Relaxed structures from a DFT study of these cases:
- the etch step (*Ge)(*Si)SiCl2 + Cl2(g) → (*Si)SiCl3 + *GeCl (Cl2 breaking the Si-Ge back bond; once the site has reacted with 1 Cl2) on Si0.5Ge0.5(100)-(2×1), with one Cl on each dimer atom
- the etch step Cl2(g) → 2 Cl (together on the site's own Si), with the surface's Ge-Si (the named bond) and Si-Cl parted (the first reaction of Cl2 near the Si-Ge back bond of (*Ge)(*Si)SiCl2; once the site has reacted with 1 Cl2) on Si0.5Ge0.5(100)-(2×1), with one Cl on each dimer atom

They can include metastable forms and reference structures, such as a clean host or a free molecule. Learned potentials proposed many of the starting structures, and made any amorphous part.

A slab (Cl8Ge28H16Si28), relaxed in r2SCAN+rVV10 with the first 32 atoms held:
80
Lattice="11.0667 0 0 0 11.0667 0 0 0 25" pbc="T T F"
H 3.596 0.844 6.008
H 9.13 0.837 6.005
H 4.705 1.918 6.013
H 10.255 1.961 6.027
H 0.814 3.578 6.035
H 6.37 3.603 6.013
H 1.926 4.693 6.019
H 7.489 4.716 6.039
H 9.122 6.337 6.039
H 3.593 6.367 6
H 4.722 7.495 6.027
H 10.248 7.492 6.04
H 0.82 9.111 6.042
H 6.348 9.117 6.04
H 1.931 10.231 6.012
H 7.464 10.232 6.009
Ge 2.767 0 6.954
Ge 8.3 0 6.954
Si 0 2.767 6.954
Ge 5.533 2.767 6.954
Ge 2.767 5.533 6.954
Si 8.3 5.533 6.954
Si 0 8.3 6.954
Si 5.533 8.3 6.954
Si 1.383 1.383 8.337
Ge 6.917 1.383 8.337
Si 4.15 4.15 8.337
Ge 9.683 4.15 8.337
Si 1.383 6.917 8.337
Si 6.917 6.917 8.337
Ge 4.15 9.683 8.337
Ge 9.683 9.683 8.337
Si 2.725 2.805 9.668
Si 0.047 5.514 9.697
Ge 5.537 5.533 9.717
Ge 2.753 8.281 9.735
Si 8.259 8.301 9.682
Si 5.546 11.048 9.71
Ge 0.002 0.044 9.757
Ge 8.331 2.743 9.78
Ge 4.114 1.383 10.987
Ge 9.66 6.897 10.987
Si 1.366 4.126 11.12
Si 6.937 4.164 11.062
Si 1.4 9.702 11.059
Si 9.715 1.4 11.215
Ge 4.163 6.922 11.208
Ge 6.905 9.665 11.156
Ge 5.537 2.774 12.367
Si 8.28 5.541 12.375
Ge 11.054 8.321 12.365
Si 2.769 11.056 12.375
Si 0.034 2.766 12.565
Ge 2.729 5.492 12.589
Si 5.538 8.306 12.629
Ge 8.338 11.06 12.612
Si 1.434 1.296 13.824
Si 6.969 6.846 13.848
Si 4.103 9.768 13.846
Ge 6.833 1.415 13.924
Ge 4.219 4.098 13.933
Ge 9.654 4.228 13.862
Ge 1.295 6.964 13.917
Si 9.773 9.628 13.895
Si 5.015 0.445 15.126
Ge 3.27 2.182 15.112
Ge 7.761 3.324 15.131
Si 6.038 5.094 15.123
Si 10.55 6.035 15.146
Ge 8.814 7.779 15.089
Ge 2.248 8.88 15.092
Si 0.48 10.608 15.079
Cl 11.051 0.069 16.994
Cl 5.556 5.623 17.04
Cl 5.5 10.999 17.045
Cl 2.72 2.683 17.142
Cl 11.013 5.537 17.074
Cl 8.26 8.314 17.11
Cl 2.755 8.395 17.138
Cl 8.273 2.841 17.174

A slab (Cl10Ge28H16Si28), relaxed in r2SCAN+rVV10 with the first 32 atoms held:
82
Lattice="11.0667 0 0 0 11.0667 0 0 0 25" pbc="T T F"
H 3.596 0.844 6.008
H 9.13 0.837 6.005
H 4.705 1.918 6.013
H 10.255 1.961 6.027
H 0.814 3.578 6.035
H 6.37 3.603 6.013
H 1.926 4.693 6.019
H 7.489 4.716 6.039
H 9.122 6.337 6.039
H 3.593 6.367 6
H 4.722 7.495 6.027
H 10.248 7.492 6.04
H 0.82 9.111 6.042
H 6.348 9.117 6.04
H 1.931 10.231 6.012
H 7.464 10.232 6.009
Ge 2.767 0 6.954
Ge 8.3 0 6.954
Si 0 2.767 6.954
Ge 5.533 2.767 6.954
Ge 2.767 5.533 6.954
Si 8.3 5.533 6.954
Si 0 8.3 6.954
Si 5.533 8.3 6.954
Si 1.383 1.383 8.337
Ge 6.917 1.383 8.337
Si 4.15 4.15 8.337
Ge 9.683 4.15 8.337
Si 1.383 6.917 8.337
Si 6.917 6.917 8.337
Ge 4.15 9.683 8.337
Ge 9.683 9.683 8.337
Si 2.739 2.798 9.662
Si 0.028 5.529 9.69
Ge 5.537 5.542 9.721
Ge 2.742 8.292 9.734
Si 8.267 8.274 9.706
Si 5.551 11.054 9.7
Ge 11.065 0.045 9.759
Ge 8.335 2.735 9.772
Ge 4.138 1.386 10.998
Si 6.953 4.163 11.048
Si 1.362 4.143 11.06
Ge 9.653 6.858 11.064
Si 1.384 9.7 11.071
Ge 6.91 9.68 11.137
Si 9.699 1.393 11.219
Ge 4.162 6.947 11.2
Ge 5.545 2.831 12.373
Ge 11.002 8.37 12.406
Si 2.796 11.041 12.365
Si 0.066 2.776 12.497
Si 8.292 5.42 12.469
Ge 2.669 5.532 12.527
Ge 8.304 0.003 12.638
Si 5.549 8.335 12.612
Si 1.447 1.318 13.74
Ge 4.133 4.133 13.837
Si 6.992 6.862 13.8
Ge 1.256 6.977 13.903
Si 4.085 9.75 13.882
Ge 6.731 1.423 13.953
Ge 9.729 4.079 13.971
Si 9.738 9.677 13.993
Si 0.526 10.678 15.047
Ge 3.217 2.248 15.074
Si 5.541 5.563 15.09
Ge 8.814 7.74 15.116
Ge 2.181 8.901 15.1
Si 4.906 0.469 15.165
Si 10.567 6.005 15.181
Ge 8.443 2.413 15.441
Cl 8.56 0.223 16.098
Cl 4.447 6.827 16.252
Cl 6.53 4.412 16.478
Cl 0.499 0.321 16.971
Cl 5.27 0.008 17.122
Cl 2.742 2.972 17.056
Cl 0.099 5.719 17.11
Cl 8.149 8.078 17.149
Cl 2.321 8.682 17.261
Cl 9.049 3.016 17.443

A slab (Cl10Ge28H16Si28), relaxed in r2SCAN+rVV10 with the first 32 atoms held:
82
Lattice="11.0667 0 0 0 11.0667 0 0 0 25" pbc="T T F"
H 3.596 0.844 6.008
H 9.13 0.837 6.005
H 4.705 1.918 6.013
H 10.255 1.961 6.027
H 0.814 3.578 6.035
H 6.37 3.603 6.013
H 1.926 4.693 6.019
H 7.489 4.716 6.039
H 9.122 6.337 6.039
H 3.593 6.367 6
H 4.722 7.495 6.027
H 10.248 7.492 6.04
H 0.82 9.111 6.042
H 6.348 9.117 6.04
H 1.931 10.231 6.012
H 7.464 10.232 6.009
Ge 2.767 0 6.954
Ge 8.3 0 6.954
Si 0 2.767 6.954
Ge 5.533 2.767 6.954
Ge 2.767 5.533 6.954
Si 8.3 5.533 6.954
Si 0 8.3 6.954
Si 5.533 8.3 6.954
Si 1.383 1.383 8.337
Ge 6.917 1.383 8.337
Si 4.15 4.15 8.337
Ge 9.683 4.15 8.337
Si 1.383 6.917 8.337
Si 6.917 6.917 8.337
Ge 4.15 9.683 8.337
Ge 9.683 9.683 8.337
Si 5.527 0.006 9.699
Si 2.749 2.798 9.695
Si 0.048 5.505 9.693
Ge 5.525 5.531 9.721
Ge 2.744 8.289 9.732
Si 8.267 8.286 9.673
Ge 0.002 0.047 9.76
Ge 8.337 2.742 9.773
Ge 9.662 6.875 10.992
Ge 4.155 1.399 11.066
Si 1.357 4.121 11.121
Si 6.935 4.151 11.051
Si 1.405 9.714 11.067
Ge 6.881 9.668 11.08
Si 9.725 1.421 11.215
Ge 4.135 6.919 11.203
Si 2.736 0.025 12.413
Si 8.225 5.544 12.368
Ge 0.017 8.282 12.351
Ge 5.662 2.763 12.476
Ge 8.331 11.019 12.518
Si 0.02 2.799 12.599
Ge 2.719 5.471 12.602
Si 5.494 8.372 12.555
Si 6.938 6.952 13.73
Si 9.76 9.616 13.792
Si 4.082 9.79 13.845
Si 1.398 1.319 13.906
Ge 4.233 4.073 13.933
Ge 9.616 4.317 13.888
Ge 6.973 1.31 14.016
Ge 1.308 6.964 13.965
Ge 8.751 7.845 15.033
Si 0.406 10.561 15.049
Si 5.606 5.624 15.103
Ge 2.207 8.934 15.107
Si 5.044 0.411 15.161
Ge 3.306 2.166 15.151
Si 10.499 6.131 15.178
Ge 8.61 2.628 15.423
Cl 10.766 2.484 16.083
Cl 4.374 6.781 16.238
Cl 6.864 4.796 16.504
Cl 8.01 8.347 17.001
Cl 10.782 10.584 16.983
Cl 5.353 10.842 17.074
Cl 2.891 2.695 17.208
Cl 10.874 5.759 17.152
Cl 2.429 8.805 17.268
Cl 7.939 2.074 17.424

A slab (Cl10Ge28H16Si28), relaxed in r2SCAN+rVV10 with the first 32 atoms held:
82
Lattice="11.0667 0 0 0 11.0667 0 0 0 25" pbc="T T F"
H 3.596 0.844 6.008
H 9.13 0.837 6.005
H 4.705 1.918 6.013
H 10.255 1.961 6.027
H 0.814 3.578 6.035
H 6.37 3.603 6.013
H 1.926 4.693 6.019
H 7.489 4.716 6.039
H 9.122 6.337 6.039
H 3.593 6.367 6
H 4.722 7.495 6.027
H 10.248 7.492 6.04
H 0.82 9.111 6.042
H 6.348 9.117 6.04
H 1.931 10.231 6.012
H 7.464 10.232 6.009
Ge 2.767 0 6.954
Ge 8.3 0 6.954
Si 0 2.767 6.954
Ge 5.533 2.767 6.954
Ge 2.767 5.533 6.954
Si 8.3 5.533 6.954
Si 0 8.3 6.954
Si 5.533 8.3 6.954
Si 1.383 1.383 8.337
Ge 6.917 1.383 8.337
Si 4.15 4.15 8.337
Ge 9.683 4.15 8.337
Si 1.383 6.917 8.337
Si 6.917 6.917 8.337
Ge 4.15 9.683 8.337
Ge 9.683 9.683 8.337
Si 2.75 2.791 9.648
Si 0.016 5.531 9.682
Ge 5.547 5.539 9.72
Ge 2.755 8.283 9.731
Si 8.258 8.296 9.708
Si 5.551 11.04 9.728
Ge 11.065 0.046 9.752
Ge 8.323 2.741 9.777
Ge 4.13 1.388 11.01
Si 1.365 4.132 11.016
Ge 9.644 6.884 11.044
Si 1.398 9.704 11.047
Si 6.948 4.168 11.071
Si 9.693 1.389 11.208
Ge 4.187 6.946 11.203
Ge 6.902 9.656 11.204
Si 0.111 2.734 12.446
Ge 5.501 2.857 12.394
Ge 11.017 8.384 12.371
Si 2.8 11.016 12.369
Ge 2.645 5.546 12.464
Si 8.311 5.453 12.456
Ge 8.293 0.047 12.672
Si 5.581 8.247 12.706
Si 1.406 1.244 13.749
Ge 4.011 4.139 13.837
Ge 9.893 4.195 13.824
Ge 1.317 7.036 13.857
Si 9.71 9.636 13.945
Si 4.154 9.781 13.885
Ge 6.782 1.552 13.984
Si 6.986 6.693 13.961
Ge 3.145 2.2 15.06
Si 10.675 6.057 15.148
Ge 8.843 7.721 15.135
Ge 2.25 8.929 15.082
Si 0.469 10.597 15.061
Si 4.961 0.532 15.166
Ge 8.364 2.981 15.285
Si 5.441 5.364 15.269
Cl 4.693 6.9 16.376
Cl 5.516 3.823 16.686
Cl 8.336 4.762 16.654
Cl 8.763 1.502 16.784
Cl 2.378 2.693 17.021
Cl 0.405 5.674 16.992
Cl 5.36 0.015 17.104
Cl 0.29 11.003 17.051
Cl 8.346 8.29 17.164
Cl 2.445 8.668 17.229

A slab (Cl10Ge28H16Si28), relaxed in r2SCAN+rVV10 with the first 32 atoms held:
82
Lattice="11.0667 0 0 0 11.0667 0 0 0 27.5" pbc="T T F"
H 3.596 0.844 6.008
H 9.13 0.837 6.005
H 4.705 1.918 6.013
H 10.255 1.961 6.027
H 0.814 3.578 6.035
H 6.37 3.603 6.013
H 1.926 4.693 6.019
H 7.489 4.716 6.039
H 9.122 6.337 6.039
H 3.593 6.367 6
H 4.722 7.495 6.027
H 10.248 7.492 6.04
H 0.82 9.111 6.042
H 6.348 9.117 6.04
H 1.931 10.231 6.012
H 7.464 10.232 6.009
Ge 2.767 0 6.954
Ge 8.3 0 6.954
Si 0 2.767 6.954
Ge 5.533 2.767 6.954
Ge 2.767 5.533 6.954
Si 8.3 5.533 6.954
Si 0 8.3 6.954
Si 5.533 8.3 6.954
Si 1.383 1.383 8.337
Ge 6.917 1.383 8.337
Si 4.15 4.15 8.337
Ge 9.683 4.15 8.337
Si 1.383 6.917 8.337
Si 6.917 6.917 8.337
Ge 4.15 9.683 8.337
Ge 9.683 9.683 8.337
Si 2.74 2.797 9.663
Si 0.028 5.529 9.69
Ge 5.537 5.542 9.721
Ge 2.742 8.292 9.734
Si 8.268 8.273 9.706
Si 5.551 11.053 9.7
Ge -0.001 0.045 9.759
Ge 8.335 2.734 9.772
Ge 4.14 1.385 10.998
Si 6.954 4.163 11.048
Si 1.363 4.143 11.06
Ge 9.653 6.859 11.064
Si 1.384 9.7 11.071
Ge 6.91 9.68 11.137
Si 9.7 1.392 11.219
Ge 4.162 6.947 11.2
Ge 5.546 2.831 12.373
Ge 11.002 8.37 12.407
Si 2.796 11.041 12.366
Si 0.067 2.775 12.497
Si 8.291 5.421 12.468
Ge 2.671 5.531 12.527
Ge 8.305 0.001 12.637
Si 5.549 8.335 12.612
Si 1.448 1.317 13.741
Ge 4.135 4.131 13.837
Si 6.991 6.861 13.8
Ge 1.257 6.975 13.903
Si 4.086 9.749 13.882
Ge 6.733 1.42 13.952
Ge 9.73 4.079 13.97
Si 9.737 9.677 13.996
Si 0.528 10.676 15.047
Ge 3.219 2.246 15.075
Si 5.543 5.56 15.091
Ge 8.813 7.738 15.116
Ge 2.183 8.9 15.101
Si 4.907 0.468 15.166
Si 10.568 6.004 15.181
Ge 8.445 2.412 15.438
Cl 8.558 0.218 16.098
Cl 4.446 6.82 16.254
Cl 6.539 4.408 16.474
Cl 0.496 0.32 16.97
Cl 5.268 0.008 17.123
Cl 2.744 2.969 17.057
Cl 0.099 5.717 17.111
Cl 8.149 8.073 17.149
Cl 2.326 8.68 17.261
Cl 9.051 3.012 17.44

A slab (Cl12Ge28H16Si28), relaxed in r2SCAN+rVV10 with the first 32 atoms held:
84
Lattice="11.0667 0 0 0 11.0667 0 0 0 27.5" pbc="T T F"
H 3.596 0.844 6.008
H 9.13 0.837 6.005
H 4.705 1.918 6.013
H 10.255 1.961 6.027
H 0.814 3.578 6.035
H 6.37 3.603 6.013
H 1.926 4.693 6.019
H 7.489 4.716 6.039
H 9.122 6.337 6.039
H 3.593 6.367 6
H 4.722 7.495 6.027
H 10.248 7.492 6.04
H 0.82 9.111 6.042
H 6.348 9.117 6.04
H 1.931 10.231 6.012
H 7.464 10.232 6.009
Ge 2.767 0 6.954
Ge 8.3 0 6.954
Si 0 2.767 6.954
Ge 5.533 2.767 6.954
Ge 2.767 5.533 6.954
Si 8.3 5.533 6.954
Si 0 8.3 6.954
Si 5.533 8.3 6.954
Si 1.383 1.383 8.337
Ge 6.917 1.383 8.337
Si 4.15 4.15 8.337
Ge 9.683 4.15 8.337
Si 1.383 6.917 8.337
Si 6.917 6.917 8.337
Ge 4.15 9.683 8.337
Ge 9.683 9.683 8.337
Si 5.522 0.018 9.699
Si 2.731 2.805 9.701
Si 0.064 5.504 9.706
Ge 5.53 5.522 9.724
Ge 2.754 8.277 9.73
Si 8.268 8.277 9.659
Ge 0 0.05 9.752
Ge 8.328 2.752 9.776
Ge 9.671 6.882 10.982
Si 1.408 9.71 11.041
Ge 6.879 9.654 11.048
Ge 4.136 1.414 11.064
Si 6.929 4.15 11.078
Si 9.722 1.427 11.203
Si 1.374 4.131 11.173
Ge 4.14 6.899 11.209
Ge 0.036 8.285 12.333
Si 2.722 0.015 12.39
Si 8.245 5.56 12.367
Ge 5.626 2.76 12.497
Si 5.489 8.373 12.532
Ge 8.358 10.978 12.461
Si 11.046 2.811 12.621
Ge 2.79 5.446 12.679
Si 6.99 7.018 13.706
Si 4.019 9.73 13.821
Si 9.822 9.659 13.776
Ge 6.873 1.147 13.898
Si 1.423 1.358 13.862
Ge 9.514 4.267 13.937
Ge 1.267 6.915 13.944
Ge 4.364 4.11 14.102
Ge 8.811 7.916 15.013
Si 0.456 10.63 15.042
Si 4.982 0.319 15.139
Ge 2.148 8.884 15.089
Ge 3.319 2.146 15.155
Si 5.807 5.744 15.234
Si 10.46 6.096 15.187
Ge 8.09 2.699 15.315
Cl 4.442 6.929 16.161
Cl 6.318 2.71 16.692
Cl 7.261 5.538 16.705
Cl 9.595 2.427 16.82
Cl 8.21 8.715 16.931
Cl 5.297 10.635 17.011
Cl 11.05 10.813 17.017
Cl 10.948 5.726 17.136
Cl 2.646 2.446 17.204
Cl 2.329 8.656 17.246
Cl 3.988 4.661 18.747
Cl 4.827 6.212 19.701

A slab (Cl12Ge28H16Si28), relaxed in r2SCAN+rVV10 with the first 32 atoms held:
84
Lattice="11.0667 0 0 0 11.0667 0 0 0 27.5" pbc="T T F"
H 3.596 0.844 6.008
H 9.13 0.837 6.005
H 4.705 1.918 6.013
H 10.255 1.961 6.027
H 0.814 3.578 6.035
H 6.37 3.603 6.013
H 1.926 4.693 6.019
H 7.489 4.716 6.039
H 9.122 6.337 6.039
H 3.593 6.367 6
H 4.722 7.495 6.027
H 10.248 7.492 6.04
H 0.82 9.111 6.042
H 6.348 9.117 6.04
H 1.931 10.231 6.012
H 7.464 10.232 6.009
Ge 2.767 0 6.954
Ge 8.3 0 6.954
Si 0 2.767 6.954
Ge 5.533 2.767 6.954
Ge 2.767 5.533 6.954
Si 8.3 5.533 6.954
Si 0 8.3 6.954
Si 5.533 8.3 6.954
Si 1.383 1.383 8.337
Ge 6.917 1.383 8.337
Si 4.15 4.15 8.337
Ge 9.683 4.15 8.337
Si 1.383 6.917 8.337
Si 6.917 6.917 8.337
Ge 4.15 9.683 8.337
Ge 9.683 9.683 8.337
Si 2.74 2.797 9.662
Si 0.029 5.528 9.688
Ge 5.538 5.541 9.721
Ge 2.743 8.291 9.734
Si 8.267 8.274 9.705
Si 5.55 11.055 9.703
Ge 11.065 0.045 9.759
Ge 8.333 2.735 9.773
Ge 4.139 1.388 11.002
Si 1.362 4.141 11.058
Si 6.951 4.163 11.05
Ge 9.655 6.859 11.058
Si 1.385 9.701 11.069
Ge 6.908 9.678 11.14
Si 9.699 1.392 11.219
Ge 4.164 6.946 11.201
Ge 5.539 2.839 12.382
Ge 11.001 8.372 12.402
Si 2.797 11.04 12.367
Si 0.068 2.773 12.497
Si 8.301 5.419 12.461
Ge 2.667 5.532 12.523
Ge 8.302 0.004 12.638
Si 5.552 8.329 12.618
Si 1.447 1.315 13.743
Si 7.006 6.852 13.798
Ge 4.127 4.146 13.85
Ge 1.255 6.978 13.896
Si 4.084 9.745 13.883
Ge 6.73 1.426 13.954
Ge 9.733 4.08 13.967
Si 9.738 9.678 13.99
Si 0.525 10.673 15.049
Ge 3.221 2.244 15.072
Si 5.55 5.572 15.096
Ge 8.822 7.739 15.115
Ge 2.179 8.897 15.1
Si 4.909 0.464 15.165
Si 10.573 6.003 15.178
Ge 8.441 2.422 15.438
Cl 8.558 0.237 16.103
Cl 4.509 6.917 16.213
Cl 6.458 4.391 16.514
Cl 0.486 0.298 16.979
Cl 5.262 0.002 17.124
Cl 2.707 2.905 17.076
Cl 0.117 5.711 17.101
Cl 8.174 8.082 17.15
Cl 2.311 8.653 17.258
Cl 9.035 3.046 17.433
Cl 3.139 5.261 19.09
Cl 3.156 6.813 20.346

A slab (Cl12Ge28H16Si28), relaxed in r2SCAN+rVV10 with the first 32 atoms held:
84
Lattice="11.0667 0 0 0 11.0667 0 0 0 27.5" pbc="T T F"
H 3.596 0.844 6.008
H 9.13 0.837 6.005
H 4.705 1.918 6.013
H 10.255 1.961 6.027
H 0.814 3.578 6.035
H 6.37 3.603 6.013
H 1.926 4.693 6.019
H 7.489 4.716 6.039
H 9.122 6.337 6.039
H 3.593 6.367 6
H 4.722 7.495 6.027
H 10.248 7.492 6.04
H 0.82 9.111 6.042
H 6.348 9.117 6.04
H 1.931 10.231 6.012
H 7.464 10.232 6.009
Ge 2.767 0 6.954
Ge 8.3 0 6.954
Si 0 2.767 6.954
Ge 5.533 2.767 6.954
Ge 2.767 5.533 6.954
Si 8.3 5.533 6.954
Si 0 8.3 6.954
Si 5.533 8.3 6.954
Si 1.383 1.383 8.337
Ge 6.917 1.383 8.337
Si 4.15 4.15 8.337
Ge 9.683 4.15 8.337
Si 1.383 6.917 8.337
Si 6.917 6.917 8.337
Ge 4.15 9.683 8.337
Ge 9.683 9.683 8.337
Ge 0 0.059 9.747
Si 2.752 2.783 9.671
Ge 5.551 5.522 9.723
Si 11.056 5.528 9.673
Ge 2.782 8.271 9.729
Si 8.254 8.288 9.675
Si 5.545 11.054 9.746
Ge 8.33 2.759 9.79
Si 1.258 4.06 10.997
Ge 9.62 6.895 11.025
Si 1.449 9.739 11.004
Ge 4.192 1.455 11.088
Si 6.973 4.202 11.107
Si 9.704 1.408 11.214
Ge 4.188 6.899 11.214
Ge 6.888 9.597 11.161
Ge 2.586 5.449 12.348
Ge 0.012 8.368 12.258
Si 2.796 0.01 12.367
Si 8.245 5.559 12.509
Ge 8.325 11.026 12.549
Si 0.015 2.764 12.59
Ge 5.688 2.857 12.559
Si 5.573 8.236 12.717
Ge 1.306 6.97 13.733
Si 1.411 1.247 13.846
Ge 3.901 4.035 13.792
Si 9.858 9.689 13.783
Si 4.146 9.771 13.799
Ge 9.68 4.3 13.951
Ge 6.981 1.332 14.057
Si 7.055 6.884 14.084
Ge 2.301 8.817 14.953
Si 5.037 0.408 15.148
Ge 3.24 2.096 15.124
Cl 4.03 5.858 15.12
Si 10.684 6.136 15.149
Ge 8.984 7.933 15.055
Si 0.56 10.498 15.059
Ge 8.636 2.601 15.492
Cl 10.814 2.38 16.019
Cl 5.961 3.814 16.2
Si 6.557 5.811 16.206
Cl 0.497 5.697 16.942
Cl 8.337 8.871 16.908
Cl 2.757 8.362 17.013
Cl 0.213 10.561 17.076
Cl 5.318 10.911 17.089
Cl 2.813 2.631 17.167
Cl 8.385 5.485 17.155
Cl 8.124 2.021 17.528
Cl 5.601 6.868 17.645

A slab (Cl12Ge28H16Si28), relaxed in r2SCAN+rVV10 with the first 32 atoms held:
84
Lattice="11.0667 0 0 0 11.0667 0 0 0 27.5" pbc="T T F"
H 3.596 0.844 6.008
H 9.13 0.837 6.005
H 4.705 1.918 6.013
H 10.255 1.961 6.027
H 0.814 3.578 6.035
H 6.37 3.603 6.013
H 1.926 4.693 6.019
H 7.489 4.716 6.039
H 9.122 6.337 6.039
H 3.593 6.367 6
H 4.722 7.495 6.027
H 10.248 7.492 6.04
H 0.82 9.111 6.042
H 6.348 9.117 6.04
H 1.931 10.231 6.012
H 7.464 10.232 6.009
Ge 2.767 0 6.954
Ge 8.3 0 6.954
Si 0 2.767 6.954
Ge 5.533 2.767 6.954
Ge 2.767 5.533 6.954
Si 8.3 5.533 6.954
Si 0 8.3 6.954
Si 5.533 8.3 6.954
Si 1.383 1.383 8.337
Ge 6.917 1.383 8.337
Si 4.15 4.15 8.337
Ge 9.683 4.15 8.337
Si 1.383 6.917 8.337
Si 6.917 6.917 8.337
Ge 4.15 9.683 8.337
Ge 9.683 9.683 8.337
Si 2.739 2.797 9.663
Si 0.03 5.528 9.688
Ge 5.537 5.542 9.72
Ge 2.742 8.292 9.734
Si 8.267 8.274 9.706
Si 5.551 11.054 9.702
Ge 11.065 0.045 9.76
Ge 8.335 2.734 9.772
Ge 4.139 1.386 11
Si 6.952 4.162 11.047
Si 1.362 4.142 11.06
Ge 9.657 6.86 11.06
Si 1.386 9.702 11.071
Ge 6.909 9.68 11.14
Si 9.699 1.393 11.219
Ge 4.161 6.947 11.201
Ge 5.542 2.835 12.376
Ge 11.002 8.373 12.406
Si 2.796 11.041 12.369
Si 0.068 2.772 12.499
Si 8.298 5.418 12.459
Ge 2.668 5.531 12.526
Ge 8.302 0.005 12.64
Si 5.549 8.332 12.614
Si 1.448 1.317 13.746
Ge 4.129 4.135 13.841
Si 7.001 6.854 13.791
Ge 1.251 6.973 13.901
Si 4.084 9.747 13.885
Ge 6.726 1.425 13.956
Ge 9.728 4.077 13.967
Si 9.737 9.679 13.995
Ge 3.216 2.25 15.082
Si 5.546 5.567 15.083
Ge 8.811 7.741 15.113
Ge 2.177 8.896 15.1
Si 0.525 10.677 15.054
Si 4.903 0.468 15.169
Si 10.56 6.004 15.178
Ge 8.436 2.423 15.441
Cl 8.567 0.237 16.1
Cl 4.485 6.907 16.189
Cl 6.473 4.417 16.511
Cl 0.503 0.321 16.978
Cl 5.27 0.001 17.124
Cl 2.745 2.978 17.062
Cl 0.088 5.717 17.106
Cl 8.146 8.081 17.145
Cl 2.311 8.673 17.274
Cl 9.028 3.04 17.44
Cl 2.873 6.17 19.207
Cl 3.184 4.594 20.397

A slab (Cl12Ge28H16Si28), relaxed in r2SCAN+rVV10 with the first 32 atoms held:
84
Lattice="11.0667 0 0 0 11.0667 0 0 0 27.5" pbc="T T F"
H 3.596 0.844 6.008
H 9.13 0.837 6.005
H 4.705 1.918 6.013
H 10.255 1.961 6.027
H 0.814 3.578 6.035
H 6.37 3.603 6.013
H 1.926 4.693 6.019
H 7.489 4.716 6.039
H 9.122 6.337 6.039
H 3.593 6.367 6
H 4.722 7.495 6.027
H 10.248 7.492 6.04
H 0.82 9.111 6.042
H 6.348 9.117 6.04
H 1.931 10.231 6.012
H 7.464 10.232 6.009
Ge 2.767 0 6.954
Ge 8.3 0 6.954
Si 0 2.767 6.954
Ge 5.533 2.767 6.954
Ge 2.767 5.533 6.954
Si 8.3 5.533 6.954
Si 0 8.3 6.954
Si 5.533 8.3 6.954
Si 1.383 1.383 8.337
Ge 6.917 1.383 8.337
Si 4.15 4.15 8.337
Ge 9.683 4.15 8.337
Si 1.383 6.917 8.337
Si 6.917 6.917 8.337
Ge 4.15 9.683 8.337
Ge 9.683 9.683 8.337
Si 2.74 2.797 9.662
Si 0.031 5.527 9.686
Ge 5.538 5.541 9.721
Ge 2.743 8.291 9.734
Si 8.267 8.274 9.705
Si 5.55 11.056 9.703
Ge 11.065 0.045 9.759
Ge 8.333 2.734 9.774
Ge 4.139 1.39 11.004
Si 1.362 4.14 11.058
Si 6.951 4.162 11.052
Ge 9.658 6.859 11.054
Si 1.385 9.7 11.069
Ge 6.908 9.679 11.139
Si 9.699 1.391 11.22
Ge 4.164 6.946 11.201
Ge 5.535 2.843 12.387
Ge 10.999 8.372 12.401
Si 2.797 11.038 12.366
Si 0.069 2.771 12.498
Si 8.308 5.417 12.456
Ge 2.665 5.532 12.522
Ge 8.301 0.004 12.639
Si 5.554 8.329 12.616
Si 1.447 1.312 13.742
Si 7.016 6.852 13.787
Ge 4.123 4.153 13.858
Ge 1.253 6.977 13.894
Si 4.084 9.744 13.883
Ge 6.728 1.427 13.955
Ge 9.736 4.078 13.97
Si 9.736 9.676 13.992
Si 0.524 10.67 15.05
Ge 3.219 2.242 15.072
Si 5.557 5.584 15.088
Ge 8.823 7.736 15.119
Ge 2.178 8.895 15.099
Si 4.908 0.462 15.166
Si 10.577 6 15.182
Ge 8.437 2.423 15.44
Cl 8.554 0.238 16.104
Cl 4.553 6.974 16.184
Cl 6.452 4.405 16.512
Cl 0.476 0.283 16.983
Cl 2.673 2.883 17.074
Cl 0.132 5.7 17.102
Cl 5.259 11.065 17.125
Cl 8.158 8.073 17.151
Cl 2.312 8.645 17.256
Cl 9.014 3.049 17.44
Cl 3.637 5.129 18.994
Cl 4.201 6.76 20.002
